Relaxed surfaces of ScInSe2 (R-3m)

Miller indices refer to the conventional cell with roughly a = 3.9 Å, c = 23.0 Å. A slab's termination, or an adsorbate's site, needn't be the most stable one. Unless it was free, the lattice is the bulk crystal's, which may come from another functional.

A (0001) slab (4 In, 4 Sc and 8 Se atoms), relaxed in r2SCAN+rVV10:
16
Lattice="3.8963 0 0 0 6.7486 0 0 0 30.1177" pbc="T T F"
In 0 0.074 7.816
Se 0 2.245 9.717
Se 1.948 5.628 9.687
Sc 1.948 1.136 11.209
Sc 0 4.471 11.241
Se 1.948 3.382 12.751
Se 0 6.727 12.753
In 1.948 5.625 14.882
In 0 2.248 15.236
Se 1.948 1.147 17.365
Se 0 4.491 17.366
Sc 1.948 3.402 18.877
Sc 0 6.737 18.908
Se 0 2.245 20.431
Se 1.948 5.628 20.4
In 1.948 1.051 22.301

A (0001) slab (2 In, 2 Sc and 4 Se atoms), relaxed in r2SCAN+rVV10 with the first 3 atoms held:
8
Lattice="3.8963 0 0 -1.9481 3.3743 0 0 0 27.8392" pbc="T T F"
Sc 1.948 1.125 11.254
Se 0 0 12.78
In 0 2.25 15.059
In 0 0 7.559
Se 0 2.25 9.648
Se 1.948 1.125 16.942
Sc 0 0 18.672
Se 0 2.25 19.99
